Relaxed structures: Ti2Ga5

Films of Ti2Ga5 with (100) faces were cut to different thicknesses. Each has the bulk's composition, and bare surfaces. The in-plane lattice was held at the bulk's, and all atoms relaxed.

Ti2Ga5 (P4/mbm), relaxed in PBEsol (GPAW):
{"group": "P4/mbm", "cell": {"a": 9.068, "c": 2.763}, "sites": [["Ga", "2c", 0, 0.5, 0.5], ["Ga", "8j", 0.0608, 0.2077, 0.5], ["Ti", "4g", 0.1802, 0.6802, 0]]}

The (100) surface of Ti2Ga5 (P4/mbm), 4.5 Å film, relaxed in r2SCAN (our DFT code):
7
Lattice="9.1054 0 0 0 2.7708 0 0 0 16.7584" pbc="T T F"
Ga 8.623 1.385 6.462
Ti 6.391 0 6.965
Ga 1.638 1.385 7.785
Ga 4.553 1.385 8.379
Ga 7.468 1.385 8.973
Ti 2.715 0 9.794
Ga 0.483 1.385 10.297

The (100) surface of Ti2Ga5 (P4/mbm), 4.5 Å film, relaxed in PBEsol (GPAW):
7
Lattice="9.0679 0 0 0 2.7628 0 0 0 16.7584" pbc="T T F"
Ga 8.594 1.381 6.455
Ti 6.357 0 6.943
Ga 1.648 1.381 7.806
Ga 4.534 1.381 8.379
Ga 7.42 1.381 8.952
Ti 2.711 0 9.815
Ga 0.474 1.381 10.303

The (100) surface of Ti2Ga5 (P4/mbm), 9.0 Å film, relaxed in r2SCAN (our DFT code):
14
Lattice="9.1054 0 0 0 2.7708 0 0 0 21.2806" pbc="T T F"
Ga 8.68 1.385 6.573
Ti 6.429 0 6.864
Ga 1.629 1.385 7.925
Ga 4.415 1.385 7.991
Ga 7.253 1.385 9.01
Ti 2.904 0 9.89
Ga 0.559 1.385 10.491
Ga 5.112 1.385 10.79
Ti 7.457 0 11.391
Ga 2.7 1.385 12.271
Ga 8.968 1.385 13.29
Ga 6.181 1.385 13.356
Ti 1.876 0 14.416
Ga 4.128 1.385 14.707

The (100) surface of Ti2Ga5 (P4/mbm), 9.0 Å film, relaxed in PBEsol (GPAW):
14
Lattice="9.0679 0 0 0 2.7628 0 0 0 21.2806" pbc="T T F"
Ga 8.638 1.381 6.568
Ti 6.39 0 6.853
Ga 1.629 1.381 7.939
Ga 4.409 1.381 8.013
Ga 7.22 1.381 8.997
Ti 2.894 0 9.907
Ga 0.558 1.381 10.487
Ga 5.092 1.381 10.794
Ti 7.428 0 11.373
Ga 2.686 1.381 12.283
Ga 6.163 1.381 13.342
Ga 8.943 1.381 13.268
Ti 1.856 0 14.428
Ga 4.104 1.381 14.712

The (100) surface of Ti2Ga5 (P4/mbm), 13.6 Å film, relaxed in r2SCAN (our DFT code):
21
Lattice="9.1054 0 0 0 2.7708 0 0 0 25.8027" pbc="T T F"
Ga 8.671 1.385 6.566
Ti 6.405 0 6.805
Ga 1.67 1.385 7.859
Ga 4.421 1.385 7.99
Ga 7.213 1.385 8.956
Ti 2.919 0 9.881
Ga 0.542 1.385 10.31
Ga 5.09 1.385 10.86
Ti 7.418 0 11.306
Ga 2.671 1.385 12.299
Ga 0 1.385 12.901
Ga 6.434 1.385 13.504
Ti 1.687 0 14.497
Ga 4.015 1.385 14.943
Ga 8.563 1.385 15.493
Ti 6.186 0 15.922
Ga 1.892 1.385 16.847
Ga 4.685 1.385 17.812
Ga 7.435 1.385 17.944
Ti 2.701 0 18.998
Ga 0.435 1.385 19.237

The (100) surface of Ti2Ga5 (P4/mbm), 13.6 Å film, relaxed in PBEsol (GPAW):
21
Lattice="9.0679 0 0 0 2.7628 0 0 0 25.8027" pbc="T T F"
Ga 8.635 1.381 6.579
Ti 6.376 0 6.81
Ga 1.689 1.381 7.871
Ga 4.425 1.381 8.03
Ga 7.178 1.381 8.962
Ti 2.912 0 9.908
Ga 0.546 1.381 10.311
Ga 5.076 1.381 10.878
Ti 7.396 0 11.306
Ga 2.675 1.381 12.314
Ga 0 1.381 12.901
Ga 6.392 1.381 13.488
Ti 1.672 0 14.497
Ga 3.992 1.381 14.925
Ga 8.522 1.381 15.492
Ti 6.156 0 15.895
Ga 1.89 1.381 16.841
Ga 4.643 1.381 17.773
Ga 7.379 1.381 17.932
Ti 2.692 0 18.993
Ga 0.433 1.381 19.223

The (100) surface of Ti2Ga5 (P4/mbm), 18.1 Å film, relaxed in r2SCAN (our DFT code):
28
Lattice="9.1054 0 0 0 2.7708 0 0 0 30.3248" pbc="T T F"
Ga 8.679 1.385 6.548
Ti 6.411 0 6.786
Ga 1.673 1.385 7.85
Ga 4.426 1.385 7.968
Ga 7.222 1.385 8.933
Ti 2.929 0 9.87
Ga 0.553 1.385 10.303
Ga 5.102 1.385 10.853
Ti 7.441 0 11.277
Ga 2.653 1.385 12.278
Ga 9.092 1.385 12.92
Ga 6.423 1.385 13.436
Ti 1.669 0 14.51
Ga 4.017 1.385 14.772
Ga 8.569 1.385 15.553
Ti 6.222 0 15.815
Ga 1.87 1.385 16.889
Ga 4.54 1.385 17.405
Ga 7.206 1.385 18.047
Ti 2.888 0 19.048
Ga 0.549 1.385 19.472
Ga 5.106 1.385 20.022
Ti 7.482 0 20.454
Ga 2.669 1.385 21.392
Ga 8.979 1.385 22.357
Ga 6.226 1.385 22.475
Ti 1.859 0 23.538
Ga 4.126 1.385 23.777

The (100) surface of Ti2Ga5 (P4/mbm), 18.1 Å film, relaxed in PBEsol (GPAW):
28
Lattice="9.0679 0 0 0 2.7628 0 0 0 30.3248" pbc="T T F"
Ga 8.638 1.381 6.569
Ti 6.378 0 6.799
Ga 1.687 1.381 7.871
Ga 4.426 1.381 8.015
Ga 7.182 1.381 8.948
Ti 2.918 0 9.902
Ga 0.551 1.381 10.313
Ga 5.083 1.381 10.876
Ti 7.414 0 11.287
Ga 2.65 1.381 12.295
Ga 9.052 1.381 12.928
Ga 6.388 1.381 13.438
Ti 1.653 0 14.516
Ga 3.99 1.381 14.77
Ga 8.524 1.381 15.554
Ti 6.187 0 15.809
Ga 1.854 1.381 16.886
Ga 4.518 1.381 17.397
Ga 7.184 1.381 18.029
Ti 2.88 0 19.038
Ga 0.549 1.381 19.449
Ga 5.085 1.381 20.012
Ti 7.452 0 20.422
Ga 2.648 1.381 21.376
Ga 8.96 1.381 22.31
Ga 6.221 1.381 22.454
Ti 1.844 0 23.526
Ga 4.105 1.381 23.756
